Relaxed structures: Cu5P2

Films of Cu5P2 were cut with (010) or (110) faces. Each has the bulk's composition, and bare surfaces. The in-plane lattice was held at the bulk's, and all atoms relaxed.

Cu5P2 (Ibam), relaxed in r2SCAN:
{"group": "Ibam", "cell": {"a": 5.749, "b": 11.221, "c": 5.374}, "sites": [["Cu", "4a", 0, 0, 0.25], ["Cu", "8g", 0, 0.2357, 0.25], ["Cu", "8j", 0.1568, 0.4159, 0.5], ["P", "8j", 0.2398, 0.3776, 0]]}

Cu5P2 (Ibam), relaxed in PBEsol:
{"group": "Ibam", "cell": {"a": 5.724, "b": 11.147, "c": 5.314}, "sites": [["Cu", "4a", 0, 0, 0.25], ["Cu", "8g", 0, 0.235, 0.25], ["Cu", "8j", 0.1596, 0.4142, 0.5], ["P", "8j", 0.2375, 0.3781, 0]]}

Cu5P2 (Ibam), relaxed in r2SCAN+D3(BJ)-ATM:
{"group": "Ibam", "cell": {"a": 5.734, "b": 11.183, "c": 5.332}, "sites": [["Cu", "4a", 0, 0, 0.25], ["Cu", "8g", 0, 0.2355, 0.25], ["Cu", "8j", 0.1576, 0.4154, 0], ["P", "8j", 0.2391, 0.3777, 0.5]]}

The (010) surface of Cu5P2 (Ibam), 11.1 Å film, relaxed in r2SCAN:
28
Lattice="5.3746 0 0 0 5.7487 0 0 0 23.8125" pbc="T T F"
Cu 1.344 2.874 6.883
Cu 4.031 2.874 6.883
P 2.687 1.202 7.488
P 0 4.547 7.488
Cu 0 1.041 7.997
Cu 2.687 4.708 7.997
Cu 1.344 2.874 9.305
Cu 4.031 2.874 9.305
Cu 2.687 0.758 9.759
Cu 0 4.991 9.759
P 0 1.409 10.506
P 2.687 4.34 10.506
Cu 1.344 0 11.924
Cu 4.031 0 11.924
Cu 1.344 2.874 11.889
Cu 4.031 2.874 11.889
P 2.687 1.466 13.306
P 0 4.283 13.306
Cu 0 2.117 14.053
Cu 2.687 3.632 14.053
Cu 1.344 0 14.508
Cu 4.031 0 14.508
Cu 2.687 1.833 15.815
Cu 0 3.915 15.815
P 0 1.673 16.324
P 2.687 4.076 16.324
Cu 1.344 0 16.93
Cu 4.031 0 16.93

The (010) surface of Cu5P2 (Ibam), 11.1 Å film, relaxed in PBEsol:
28
Lattice="5.3135 0 0 0 5.7236 0 0 0 23.8125" pbc="T T F"
Cu 1.328 2.862 6.899
Cu 3.985 2.862 6.899
P 2.657 1.19 7.542
P 0 4.533 7.542
Cu 0 1.033 8.044
Cu 2.657 4.691 8.044
Cu 1.328 2.862 9.311
Cu 3.985 2.862 9.311
Cu 2.657 0.786 9.822
Cu 0 4.938 9.822
P 0 1.387 10.509
P 2.657 4.337 10.509
Cu 1.328 2.862 11.86
Cu 3.985 2.862 11.86
Cu 1.328 0 11.953
Cu 3.985 0 11.953
P 2.657 1.475 13.304
P 0 4.248 13.304
Cu 0 2.076 13.99
Cu 2.657 3.647 13.99
Cu 1.328 0 14.501
Cu 3.985 0 14.501
Cu 2.657 1.829 15.769
Cu 0 3.894 15.769
P 0 1.672 16.27
P 2.657 4.052 16.27
Cu 1.328 0 16.913
Cu 3.985 0 16.913

The (010) surface of Cu5P2 (Ibam), 11.1 Å film, relaxed in r2SCAN+D3(BJ)-ATM:
28
Lattice="5.3323 0 0 0 5.7339 0 0 0 23.8125" pbc="T T F"
Cu 1.333 2.867 6.887
Cu 3.999 2.867 6.887
P 2.666 1.196 7.507
P 0 4.538 7.507
Cu 0 1.037 8.017
Cu 2.666 4.697 8.017
Cu 1.333 2.867 9.307
Cu 3.999 2.867 9.307
Cu 2.666 0.764 9.781
Cu 0 4.969 9.781
P 0 1.401 10.509
P 2.666 4.333 10.509
Cu 1.333 0 11.933
Cu 3.999 0 11.933
Cu 1.333 2.867 11.879
Cu 3.999 2.867 11.879
P 2.666 1.466 13.303
P 0 4.267 13.303
Cu 0 2.103 14.032
Cu 2.666 3.631 14.032
Cu 1.333 0 14.505
Cu 3.999 0 14.505
Cu 2.666 1.83 15.795
Cu 0 3.904 15.795
P 0 1.671 16.306
P 2.666 4.063 16.306
Cu 1.333 0 16.925
Cu 3.999 0 16.925

The (110) surface of Cu5P2 (Ibam), 10.2 Å film, relaxed in r2SCAN:
28
Lattice="6.8531 -0.013 0 -2.0981 4.9481 0 0 0 22.4314" pbc="T T F"
Cu 2.634 1.117 6.737
P 1.844 3.701 6.706
Cu -0.259 2.809 7.45
P 0.616 0.261 7.625
Cu 5.111 0.642 7.579
Cu 4.015 3.227 7.579
Cu 1.883 2.31 8.75
Cu 0.871 4.695 8.75
P 4.157 1.763 9.401
Cu -0.24 1.295 9.737
Cu -1.334 3.876 9.737
Cu 2.996 4.189 10.016
P 0.806 3.261 10.647
Cu 2.385 1.011 10.872
Cu 4.881 2.069 11.56
P 4.361 4.768 11.785
Cu 2.172 3.84 12.416
Cu 0.652 1.799 12.694
Cu -0.352 4.166 12.694
P 3.108 1.318 13.03
Cu 5.383 0.77 13.681
Cu 4.296 3.334 13.681
P -0.204 2.832 14.807
Cu 2.154 2.438 14.852
Cu 1.152 4.801 14.852
Cu 0.671 0.284 14.982
Cu 4.631 1.964 15.694
P 3.323 4.328 15.726

The (110) surface of Cu5P2 (Ibam), 10.2 Å film, relaxed in PBEsol:
28
Lattice="6.8052 -0.0002 0 -2.0743 4.8919 0 0 0 22.4314" pbc="T T F"
Cu 2.633 1.116 6.741
P 1.817 3.656 6.726
Cu -0.271 2.771 7.479
P 0.618 0.262 7.619
Cu 5.071 0.648 7.583
Cu 3.991 3.194 7.583
Cu 1.864 2.275 8.761
Cu 0.857 4.65 8.761
P 4.123 1.748 9.419
Cu -0.248 1.282 9.738
Cu -1.326 3.822 9.738
Cu 2.973 4.146 10.008
P 0.804 3.227 10.664
Cu 2.346 0.995 10.874
Cu 4.874 2.067 11.558
P 4.342 4.727 11.767
Cu 2.173 3.807 12.423
Cu 0.663 1.78 12.694
Cu -0.334 4.131 12.694
P 3.098 1.314 13.012
Cu 5.356 0.786 13.671
Cu 4.289 3.303 13.671
Cu 2.149 2.413 14.848
P -0.203 2.8 14.812
Cu 1.155 4.759 14.848
Cu 0.686 0.291 14.952
Cu 4.587 1.945 15.691
P 3.329 4.297 15.706

The (110) surface of Cu5P2 (Ibam), 10.2 Å film, relaxed in r2SCAN+D3(BJ)-ATM:
28
Lattice="6.8259 -0.0016 0 -2.0816 4.9092 0 0 0 22.4314" pbc="T T F"
Cu 2.634 1.117 6.731
P 1.844 3.678 6.706
Cu -0.255 2.788 7.455
P 0.618 0.262 7.629
Cu 5.092 0.651 7.585
Cu 4.008 3.208 7.585
Cu 1.877 2.289 8.753
Cu 0.868 4.667 8.753
P 4.142 1.756 9.411
Cu -0.239 1.288 9.745
Cu -1.322 3.842 9.745
Cu 2.987 4.163 10.015
P 0.811 3.24 10.651
Cu 2.37 1.005 10.87
Cu 4.872 2.066 11.561
P 4.349 4.74 11.781
Cu 2.173 3.817 12.417
Cu 0.655 1.784 12.686
Cu -0.344 4.139 12.686
P 3.099 1.314 13.02
Cu 5.365 0.782 13.679
Cu 4.292 3.313 13.679
Cu 2.149 2.419 14.847
P -0.203 2.81 14.802
Cu 1.152 4.772 14.847
Cu 0.671 0.284 14.977
Cu 4.608 1.954 15.701
P 3.317 4.302 15.726
